Relaxed surfaces of NaBa2Y2Os6Si6 (I4/mmm)

Miller indices refer to the conventional cell with roughly a = 4.2 Å, c = 41.5 Å. A slab's termination, or an adsorbate's site, needn't be the most stable one. Unless it was free, the lattice is the bulk crystal's, which may come from another functional.

A (001) slab (2 Ba, 1 Na, 6 Os, 6 Si and 2 Y atoms), relaxed in r2SCAN with the first 10 atoms held:
17
Lattice="4.2096 0 0 0 4.2096 0 0 0 33.7569" pbc="T T F"
Y 2.105 2.105 13.004
Si 0 0 14.28
Os 2.105 0 15.405
Os 0 2.105 15.405
Si 2.105 2.105 16.53
Y 0 0 17.806
Si 2.105 2.105 19.021
Os 2.105 0 20.13
Os 0 2.105 20.13
Si 0 0 21.239
Ba 0 0 7.942
Si 2.105 2.105 9.545
Os 2.105 0 10.671
Os 0 2.105 10.671
Si 0 0 11.777
Ba 2.105 2.105 22.935
Na 0 0 26.009

A (103) slab (6 Ba, 3 Na, 18 Os, 18 Si and 6 Y atoms), relaxed in r2SCAN with the first 21 atoms held:
51
Lattice="4.2096 0 0 -2.1048 21.8373 0 0 0 29.2483" pbc="T T F"
Os 2.105 4.265 12.25
Y 2.105 11.695 12.296
Y 0 6.49 12.922
Os 0 13.92 12.968
Si 2.105 14.982 13.289
Ba 2.105 0.996 13.462
Os 2.105 8.788 13.617
Si 0 9.865 13.942
Os 0 3.657 14.265
Si 2.105 4.718 14.586
Na 2.105 19.403 14.624
Si 0 12.25 14.662
Os 2.105 13.312 14.983
Si 2.105 7.103 15.306
Os 0 8.18 15.632
Ba 0 15.973 15.787
Si 0 1.987 15.96
Os 2.105 3.048 16.28
Y 2.105 10.478 16.326
Y 0 5.273 16.952
Os 0 12.703 16.998
Si 0 5.222 7.654
Os 2.105 5.626 8.339
Y 0 7.904 8.92
Ba 2.105 2.655 9.145
Os 2.105 9.987 9.689
Si 0 11.042 9.846
Os 0 4.992 10.226
Si 0 13.416 10.592
Na 2.105 20.731 10.585
Si 2.105 5.984 10.653
Os 2.105 14.402 11.018
Ba 0 16.781 11.143
Si 2.105 8.321 11.318
Os 0 9.406 11.628
Si 0 3.234 11.88
Si 2.105 13.734 17.368
Os 2.105 7.563 17.62
Si 0 8.648 17.93
Ba 2.105 0.188 18.106
Os 0 2.567 18.23
Si 0 10.985 18.595
Si 2.105 3.552 18.656
Na 2.105 18.074 18.664
Os 2.105 11.977 19.022
Si 2.105 5.926 19.402
Os 0 6.981 19.559
Ba 0 14.313 20.104
Y 2.105 9.064 20.329
Os 0 11.343 20.91
Si 2.105 11.747 21.595

A (103) slab (10 Ba, 5 Na, 30 Os, 30 Si and 10 Y atoms), relaxed in r2SCAN with the first 21 atoms held:
85
Lattice="4.2096 0 0 -2.1048 21.8373 0 0 0 37.3078" pbc="T T F"
Os 2.105 3.048 16.28
Y 2.105 10.478 16.326
Y 0 5.273 16.952
Os 0 12.703 16.998
Si 2.105 13.765 17.318
Ba 0 21.616 17.491
Os 2.105 7.571 17.646
Si 0 8.648 17.972
Os 0 2.439 18.295
Si 2.105 3.501 18.616
Si 0 11.033 18.692
Na 2.105 18.186 18.654
Os 2.105 12.095 19.013
Si 2.105 5.886 19.336
Os 0 6.963 19.661
Ba 0 14.755 19.817
Si 0 0.769 19.989
Os 2.105 1.831 20.31
Y 2.105 9.261 20.356
Y 0 4.056 20.982
Os 0 11.486 21.028
Si 0 5.238 7.689
Os 2.105 5.664 8.368
Y 0 7.915 8.954
Ba 2.105 2.674 9.126
Os 2.105 9.939 9.736
Si 0 10.985 9.864
Os 0 5.002 10.243
Na 2.105 20.724 10.471
Si 0 13.34 10.563
Si 2.105 5.981 10.694
Os 2.105 14.325 10.961
Ba 0 16.673 10.978
Si 2.105 8.307 11.4
Os 0 9.388 11.691
Si 0 3.212 11.856
Os 2.105 4.232 12.253
Y 2.105 11.645 12.304
Os 0 13.88 12.938
Y 0 6.478 12.974
Si 2.105 14.965 13.21
Ba 2.105 0.994 13.393
Os 2.105 8.818 13.692
Si 0 9.887 14.015
Na 2.105 19.181 14.081
Os 0 3.64 14.233
Si 2.105 4.701 14.583
Si 0 12.265 14.675
Os 2.105 13.345 14.96
Si 2.105 7.08 15.32
Os 0 8.161 15.652
Ba 0 15.962 15.717
Si 0 1.993 15.951
Si 2.105 12.54 21.356
Ba 0 20.409 21.59
Os 2.105 6.372 21.656
Si 0 7.454 21.988
Os 0 1.189 22.348
Si 2.105 2.269 22.633
Si 0 9.832 22.725
Os 2.105 10.894 23.075
Na 2.105 17.19 23.227
Si 2.105 4.646 23.293
Os 0 5.716 23.616
Ba 0 13.54 23.915
Si 2.105 21.406 24.098
Y 2.105 8.056 24.334
Os 2.105 0.654 24.37
Y 0 2.889 25.004
Os 0 10.302 25.055
Si 2.105 11.322 25.451
Os 2.105 5.146 25.617
Si 0 6.227 25.908
Os 0 0.209 26.347
Ba 0 19.698 26.33
Si 0 8.553 26.614
Si 2.105 1.194 26.745
Na 2.105 15.647 26.836
Os 2.105 9.532 27.065
Si 2.105 3.549 27.444
Os 0 4.594 27.572
Ba 0 11.86 28.182
Y 2.105 6.618 28.354
Os 0 8.87 28.939
Si 2.105 9.295 29.619

A (215) slab (12 Ba, 6 Na, 36 Os, 36 Si and 12 Y atoms), relaxed in r2SCAN with the first 38 atoms held:
102
Lattice="9.413 0 0 -4.7065 21.4277 0 0 0 26.6276" pbc="T T F"
Si 0.941 10.547 11.265
Si 7.53 5.746 11.381
Si -2.824 17.749 11.573
Si 3.765 12.948 11.689
Si 0.941 8.116 11.812
Os 1.883 16.668 11.817
Os -0.941 11.851 11.936
Os 5.648 7.034 12.056
Ba 0 19.586 12.125
Y -2.824 14.4 12.327
Na 7.53 1.241 12.395
Y 3.765 9.509 12.464
Ba 0.941 4.323 12.666
Os 4.706 16.874 12.735
Os 1.883 12.058 12.855
Os -0.941 7.241 12.974
Si 0 15.793 12.979
Si 6.589 10.96 13.102
Si 3.765 6.16 13.218
Si 2.824 18.163 13.41
Si 0 13.362 13.526
Si 6.589 8.53 13.649
Os -1.883 17.081 13.653
Os 4.706 12.264 13.773
Os 1.883 7.448 13.892
Ba -3.765 19.999 13.961
Na 3.765 1.654 14.232
Y 2.824 14.814 14.164
Y 0 9.922 14.3
Ba 6.589 4.736 14.503
Os 0.941 17.288 14.572
Os -1.883 12.471 14.691
Os 4.706 7.655 14.811
Si 5.648 16.206 14.815
Si 2.824 11.374 14.938
Si 0 6.573 15.054
Si -0.941 18.576 15.246
Si 5.648 13.775 15.362
Ba -1.507 17.291 7.412
Si 4.634 16.719 7.897
Ba 8.254 4.494 8.215
Si 1.359 12.677 8.328
Os 0.612 15.007 8.404
Si -1.225 8.046 8.455
Os 4.03 6.323 8.593
Os 7.059 10.146 8.575
Na 5.477 0.162 8.712
Y 4.572 13.658 8.93
Y 1.884 8.779 8.989
Os 2.765 15.992 9.087
Os -0.155 11.114 9.222
Si 1.884 5.618 9.302
Si 4.666 10.255 9.348
Si -1.758 14.828 9.307
Os 6.458 6.679 9.368
Si 0.909 17.325 9.738
Si -1.932 12.505 9.869
Os 5.737 16.166 9.903
Os 2.77 11.55 9.991
Os -0.024 6.762 10.095
Si 4.628 7.949 10.112
Ba 3.8 19.069 10.117
Na 1.906 0.796 10.421
Ba 4.676 4.006 10.505
Y 0.933 13.984 10.825
Os -0.943 16.448 10.866
Y -1.871 9.163 10.996
Os 5.63 11.639 11.004
Os 2.796 6.83 11.13
Si 3.8 15.396 11.163
Si 2.789 8.926 15.465
Os 3.793 17.493 15.497
Os 0.96 12.683 15.623
Y -0.953 15.159 15.631
Os 7.532 7.875 15.761
Y 5.656 10.338 15.803
Ba 1.914 20.316 16.123
Na -0.024 2.099 16.207
Ba 2.79 5.253 16.511
Si 1.961 16.374 16.516
Os -2.8 17.56 16.533
Os 3.819 12.773 16.637
Os 0.852 8.156 16.724
Si -0.892 11.817 16.758
Si 5.68 6.997 16.889
Si -1.066 9.494 17.32
Si 1.923 14.067 17.28
Os 0.131 17.643 17.259
Si 4.705 18.705 17.326
Os -2.669 13.208 17.405
Os 3.825 8.33 17.541
Y 4.705 15.543 17.639
Y 2.017 10.664 17.697
Na 5.819 2.733 17.915
Os 2.559 17.999 18.035
Os -0.47 14.176 18.052
Os 5.977 9.315 18.224
Si -1.599 16.276 18.172
Si 5.231 11.645 18.3
Ba -1.665 19.828 18.412
Si 1.955 7.603 18.73
Ba -1.317 7.031 19.215

A (118) slab (8 Ba, 4 Na, 24 Os, 24 Si and 8 Y atoms), relaxed in r2SCAN with the first 30 atoms held:
68
Lattice="5.9533 0 0 2.9766 24.0575 0 0 0 25.8453" pbc="T T F"
Si 2.977 11.533 11.043
Si 2.977 5.94 11.283
Os 4.465 15.398 11.532
Os 7.442 15.398 11.532
Ba 5.953 18.55 11.614
Y 5.953 12.642 11.675
Os 1.488 9.819 11.78
Os 4.465 9.819 11.78
Ba 5.953 1.088 11.945
Y 5.953 6.996 11.885
Os 1.488 4.24 12.028
Os 4.465 4.24 12.028
Si 2.977 13.698 12.276
Si 2.977 8.105 12.516
Si 2.977 2.54 12.772
Na 2.977 21.111 13.073
Si 5.953 15.625 13.374
Si 5.953 10.06 13.63
Si 5.953 4.467 13.87
Os 4.465 13.925 14.118
Os 7.442 13.925 14.118
Ba 2.977 17.077 14.201
Y 2.977 11.169 14.261
Os 1.488 8.346 14.366
Os 4.465 8.346 14.366
Y 2.977 5.523 14.471
Ba 5.953 23.672 14.532
Os 1.488 2.767 14.614
Os 4.465 2.767 14.614
Si 5.953 12.225 14.863
Na 2.977 24.042 8.101
Si 5.953 18.172 8.183
Ba 2.977 19.746 8.481
Si 5.953 12.849 8.588
Si 5.953 7.389 8.757
Ba 2.977 3.057 8.874
Os 4.266 16.743 8.994
Os 7.64 16.743 8.994
Os 1.58 11.244 9.228
Os 4.373 11.244 9.228
Y 2.977 13.953 9.184
Y 2.977 8.394 9.389
Os 1.495 5.771 9.507
Os 4.458 5.771 9.507
Si 5.953 15.123 9.66
Si 5.953 9.572 9.888
Na 5.953 22.656 10.118
Si 5.953 4.065 10.182
Si 2.977 17.187 10.941
Si 5.953 6.61 14.974
Si 5.953 0.981 15.211
Na 5.953 19.705 15.771
Si 2.977 14.102 15.966
Si 2.977 8.574 16.263
Si 2.977 3.023 16.492
Os 4.471 12.394 16.643
Os 7.435 12.394 16.643
Y 5.953 9.788 16.752
Y 5.953 4.172 16.931
Os 1.337 6.906 16.876
Os 4.616 6.906 16.876
Os 1.294 1.399 17.159
Os 4.659 1.399 17.159
Ba 5.953 15.114 17.203
Si 2.977 10.77 17.384
Si 2.977 5.342 17.507
Ba 2.977 22.455 17.613
Si 5.953 24.022 17.969

A (219) slab (12 Ba, 6 Na, 36 Os, 36 Si and 12 Y atoms), relaxed in r2SCAN with the first 36 atoms held:
102
Lattice="9.413 0 0 -2.8239 22.5558 0 0 0 26.296" pbc="T T F"
Si -0.941 13.24 11.39
Si 1.883 15.679 11.417
Os 6.589 14.637 11.839
Y 4.706 17.215 11.81
Os 2.824 19.723 11.809
Os 0.941 9.55 11.869
Ba 2.824 6.621 12.041
Si -1.883 18.695 12.226
Na 0 3.535 12.276
Si 5.648 8.523 12.286
Si -0.941 10.931 12.325
Si 0.941 21.104 12.265
Ba 6.589 0.45 12.51
Os 3.765 9.904 12.742
Y 1.883 12.411 12.741
Os 0 14.99 12.712
Os 5.648 20.076 12.682
Si 4.706 13.948 13.134
Si -1.883 16.386 13.162
Os 6.589 10.257 13.614
Os 2.824 15.344 13.584
Y 0.941 17.922 13.555
Os -0.941 20.43 13.554
Ba 8.472 7.328 13.786
Na 5.648 4.242 14.02
Si 1.883 9.23 14.031
Si 3.765 19.402 13.971
Si 6.589 21.811 14.01
Si 4.706 11.638 14.07
Ba 2.824 1.157 14.255
Os 1.883 20.783 14.427
Os 0 10.611 14.487
Y 7.53 13.118 14.486
Os 5.648 15.697 14.457
Si 0.941 14.655 14.879
Si 3.765 17.093 14.906
Ba 1.009 5.623 8.008
Si 6.647 11.903 8.058
Os 4.784 13.215 8.53
Os 1.266 18.341 8.457
Os -0.58 8.383 8.581
Y 2.796 15.693 8.555
Si -0.871 19.368 8.73
Ba 1.978 21.26 8.681
Si 3.659 7.306 8.767
Si 5.557 17.286 8.84
Na 7.539 2.208 8.942
Si 6.676 9.578 8.867
Os 1.778 8.531 9.318
Os 7.681 13.626 9.284
Os 3.684 18.562 9.28
Y -0.024 11.084 9.371
Si 2.778 12.639 9.64
Si 5.732 15.001 9.632
Ba 6.583 6.202 9.667
Os 0.834 13.987 10.03
Os 6.609 18.985 10.002
Os 4.707 8.9 10.085
Y -0.905 16.551 10.058
Na 3.867 2.902 10.359
Si 4.711 20.384 10.49
Si 2.82 10.301 10.559
Si 0.004 7.671 10.722
Si 1.863 17.944 10.659
Ba -1.881 22.224 10.669
Os -0.006 19.36 10.933
Os 7.548 9.163 11.027
Y 5.654 11.764 10.988
Os 3.798 14.343 10.979
Os -0.974 15.99 15.317
Y 6.583 18.569 15.308
Os 4.689 21.171 15.269
Os 2.83 10.974 15.363
Si 5.644 0.106 15.574
Ba 4.705 8.109 15.627
Si 0.961 12.389 15.637
Si 0.004 20.033 15.737
Si 7.526 9.949 15.806
Na 1.78 4.876 15.937
Y 3.729 13.783 16.238
Os -1.883 21.433 16.211
Os 5.628 11.349 16.294
Os 1.99 16.347 16.266
Ba 8.478 1.576 16.629
Si 6.505 15.333 16.663
Si 0.046 17.694 16.656
Y 2.848 19.25 16.925
Os -0.86 11.771 17.016
Os 4.556 16.708 17.012
Os 1.046 21.802 16.978
Na 7.522 5.57 17.354
Si 5.561 20.756 17.429
Si 1.989 0.472 17.529
Si 6.68 13.048 17.456
Ba 0.846 9.074 17.615
Si 3.695 10.965 17.566
Y 0.028 14.641 17.741
Os 3.404 21.95 17.715
Os 1.558 11.993 17.839
Os -1.96 17.118 17.766
Si 5.59 18.431 18.238
Ba 4.639 2.155 18.288

A (101) slab (6 Ba, 3 Na, 18 Os, 18 Si and 6 Y atoms), relaxed in r2SCAN with the first 17 atoms held:
51
Lattice="4.2096 0 0 -2.1048 21.0101 0 0 0 27.7747" pbc="T T F"
Ba 2.105 2.3 12.088
Os 0 5.066 12.367
Si 2.105 6.169 12.478
Si 2.105 8.648 12.728
Os 0 9.767 12.84
Y 2.105 12.156 13.081
Os 0 14.468 13.314
Si 2.105 15.572 13.425
Na 2.105 20.167 13.887
Si 0 3.752 14.35
Os 2.105 4.855 14.461
Y 0 7.167 14.694
Os 2.105 9.556 14.934
Si 0 10.675 15.047
Si 0 13.155 15.297
Os 2.105 14.258 15.408
Ba 0 17.023 15.686
Ba 2.105 3.504 7.469
Os 0 5.648 8.285
Si 2.105 6.712 8.284
Si 2.105 9.173 8.506
Os 0 10.206 8.753
Y 2.105 12.496 8.95
Si 2.105 15.728 9.08
Os 0 14.718 9.153
Na 2.105 20.8 9.362
Si 0 4.217 10.141
Os 2.105 5.308 10.283
Y 0 7.647 10.507
Os 2.105 9.985 10.774
Si 0 11.101 10.907
Si 0 13.519 11.162
Os 2.105 14.63 11.213
Ba 0 17.367 11.242
Ba 2.105 1.956 16.533
Os 0 4.693 16.562
Si 2.105 5.804 16.613
Si 2.105 8.222 16.868
Os 0 9.338 17
Y 2.105 11.676 17.268
Os 0 14.015 17.492
Si 2.105 15.107 17.634
Na 2.105 19.533 18.413
Os 2.105 4.605 18.622
Si 0 3.595 18.695
Y 0 6.827 18.825
Os 2.105 9.118 19.021
Si 0 10.15 19.269
Si 0 12.611 19.491
Os 2.105 13.675 19.489
Ba 0 15.819 20.306

A (217) slab (12 Ba, 6 Na, 36 Os, 36 Si and 12 Y atoms), relaxed in r2SCAN with the first 38 atoms held:
102
Lattice="9.413 0 0 0.9413 21.9183 0 0 0 26.3971" pbc="T T F"
Si 3.765 6.669 11.273
Os 4.706 12.798 11.315
Si 6.589 9.066 11.504
Y 2.824 15.371 11.491
Os 0.941 17.871 11.69
Os 1.883 8.009 11.838
Y 9.413 10.509 12.037
Si 5.648 16.814 12.023
Os 7.53 13.081 12.213
Si 8.472 19.211 12.255
Si 2.824 12.009 12.551
Os 3.765 18.154 12.588
Na 3.765 2.264 12.662
Ba 6.589 5.358 12.673
Os 4.706 8.292 12.736
Ba 1.883 21.088 12.65
Si 5.648 14.437 12.772
Si 9.413 7.234 13.069
Os 0.941 13.364 13.111
Si 2.824 9.632 13.3
Y 8.472 15.937 13.287
Os 6.589 18.437 13.486
Os 7.53 8.575 13.633
Y 5.648 11.075 13.832
Si 1.883 17.38 13.819
Os 3.765 13.647 14.008
Si 4.706 19.777 14.05
Si 8.472 12.575 14.346
Os 9.413 18.72 14.383
Ba 7.53 21.654 14.446
Na 9.413 2.83 14.457
Ba 2.824 5.924 14.469
Os 0.941 8.858 14.531
Si 1.883 15.003 14.568
Si 5.648 7.8 14.864
Os 6.589 13.93 14.906
Si 8.472 10.198 15.096
Y 4.706 16.503 15.082
Si 4.607 8.231 8.055
Y 0.815 14.2 8.235
Os 8.786 16.78 8.238
Ba 4.598 4.886 8.41
Os 0.319 6.888 8.484
Si 3.645 15.631 8.532
Y 7.458 9.353 8.586
Si 6.634 17.72 8.587
Ba 9.479 19.662 8.715
Os 5.944 12.015 8.779
Si 0.791 10.993 9.094
Si 3.87 13.234 9.117
Os 1.806 16.925 9.078
Na 1.902 1.091 9.152
Os 2.76 7.351 9.178
Si 7.596 6.257 9.288
Os 8.325 12.291 9.518
Y 6.589 14.834 9.708
Si 0.909 8.697 9.777
Os 4.703 17.253 9.823
Os 5.687 7.432 10.002
Y 3.763 10.059 10.305
Os 1.925 12.559 10.377
Si 9.391 16.196 10.398
Si 2.828 18.639 10.425
Ba 0.932 4.833 10.638
Na 7.547 1.71 10.657
Os 7.518 17.578 10.787
Ba 5.64 20.431 10.762
Os 8.479 7.737 10.925
Si 6.562 11.389 10.893
Si 9.399 13.871 11.009
Y 1.826 11.668 15.302
Os 2.822 19.006 15.283
Os 3.757 9.116 15.443
Si 7.531 17.968 15.616
Si 0.953 20.488 15.691
Os 9.393 14.169 15.879
Si 4.728 13.116 16.16
Si 7.48 15.69 16.222
Os 5.652 19.275 16.229
Na 5.552 3.341 16.374
Ba 8.459 6.576 16.398
Os 6.522 9.462 16.386
Si 1.911 8.378 16.671
Os 2.803 14.379 16.749
Si 4.579 10.829 16.835
Y 1.042 16.932 16.811
Ba 3.803 21.91 16.838
Os 8.616 19.546 17.037
Os 9.538 9.822 17.211
Y 7.484 12.057 17.246
Si 3.739 18.443 17.41
Os 5.872 14.692 17.554
Si 6.734 20.734 17.679
Os 2.226 10.962 17.786
Os 1.577 19.602 17.754
Si 3.959 16.015 17.95
Na 2.002 4.075 17.99
Si 1.135 13.137 17.985
Os 8.418 14.514 18.083
Si 7.663 9.074 18.409
Ba 8.439 0.452 18.501
Ba 4.303 8.607 18.964

A (213) slab (12 Ba, 6 Na, 36 Os, 36 Si and 12 Y atoms), relaxed in r2SCAN with the first 38 atoms held:
102
Lattice="9.413 0 0 -0.9413 21.0943 0 0 0 26.7039" pbc="T T F"
Y 7.53 8.735 11.341
Os 5.648 15.923 11.32
Y 0.941 13.62 11.631
Os 2.824 6.432 11.652
Si 7.53 5.333 11.801
Ba 3.765 18.803 11.881
Os 5.648 11.24 11.953
Si 0.941 10.125 12.103
Os 8.472 16.049 12.253
Na 7.53 0.756 12.419
Si 0.941 7.656 12.437
Si 3.765 14.95 12.401
Os 5.648 6.558 12.585
Si 3.765 12.481 12.735
Os 8.472 11.366 12.886
Ba 0.941 3.803 12.957
Si 6.589 17.274 13.037
Y 3.765 8.987 13.207
Os 1.883 16.175 13.186
Os 8.472 6.684 13.518
Y 6.589 13.872 13.497
Si 3.765 5.585 13.667
Ba 0 19.055 13.747
Os 1.883 11.492 13.818
Si 6.589 10.377 13.969
Os 4.706 16.301 14.119
Na 3.765 1.008 14.285
Si 6.589 7.908 14.303
Si 0 15.202 14.267
Os 1.883 6.81 14.451
Si 0 12.733 14.601
Ba 6.589 4.055 14.823
Os 4.706 11.618 14.751
Si 2.824 17.526 14.903
Y 0 9.239 15.073
Os 7.53 16.427 15.051
Os 4.706 6.936 15.384
Y 2.824 14.124 15.363
Ba 1.849 17.57 7.866
Si 5.481 5.013 8.079
Os 1.217 6.182 8.199
Y 8.305 13.031 8.234
Ba 8.58 3.833 8.355
Os 4.015 10.908 8.444
Na 5.428 0.371 8.519
Si 8.236 9.667 8.539
Si 8.483 7.237 8.689
Os 6.934 15.635 8.66
Si 1.725 14.38 8.818
Os 3.628 6.073 8.928
Si 1.937 11.973 8.956
Os 6.445 10.976 9.192
Si 4.779 16.524 9.194
Y 1.874 8.55 9.514
Os -0.103 15.652 9.479
Os 6.597 6.213 9.743
Y 4.707 13.373 9.79
Ba 7.444 18.455 9.847
Os 0.035 11.013 10.041
Si 1.867 4.929 10.06
Na 1.907 0.546 10.336
Si 4.68 9.805 10.346
Os 2.857 15.783 10.316
Si 4.716 7.41 10.556
Os 0.003 6.324 10.7
Si 7.503 14.636 10.677
Si 7.534 12.224 10.905
Ba 4.748 3.539 10.985
Os 2.814 11.127 11.012
Si 0.951 17.05 11.145
Si -0.01 5.808 15.559
Os 7.54 11.732 15.692
Ba 5.606 19.319 15.719
Si 2.82 10.634 15.799
Si 2.851 8.222 16.027
Os 0.939 16.534 16.004
Si 5.638 15.448 16.148
Na -0.025 1.218 16.368
Os 7.497 7.076 16.388
Si 5.674 13.053 16.358
Si 8.487 17.93 16.644
Os 0.906 11.846 16.662
Ba 2.91 4.404 16.857
Y 5.648 9.485 16.914
Os 3.757 16.646 16.961
Os 1.044 7.206 17.225
Y 8.48 14.309 17.19
Si 5.575 6.334 17.51
Os 3.909 11.883 17.512
Si 8.418 10.885 17.748
Os 6.726 16.785 17.775
Si 8.629 8.479 17.886
Os 3.42 7.223 18.044
Si 1.871 15.621 18.015
Na 5.868 1.393 18.185
Si 2.118 13.191 18.165
Os 6.339 11.951 18.259
Ba 1.775 19.026 18.349
Y 2.049 9.827 18.47
Os -0.275 16.676 18.505
Si 4.874 17.845 18.625
Ba 8.505 5.289 18.838
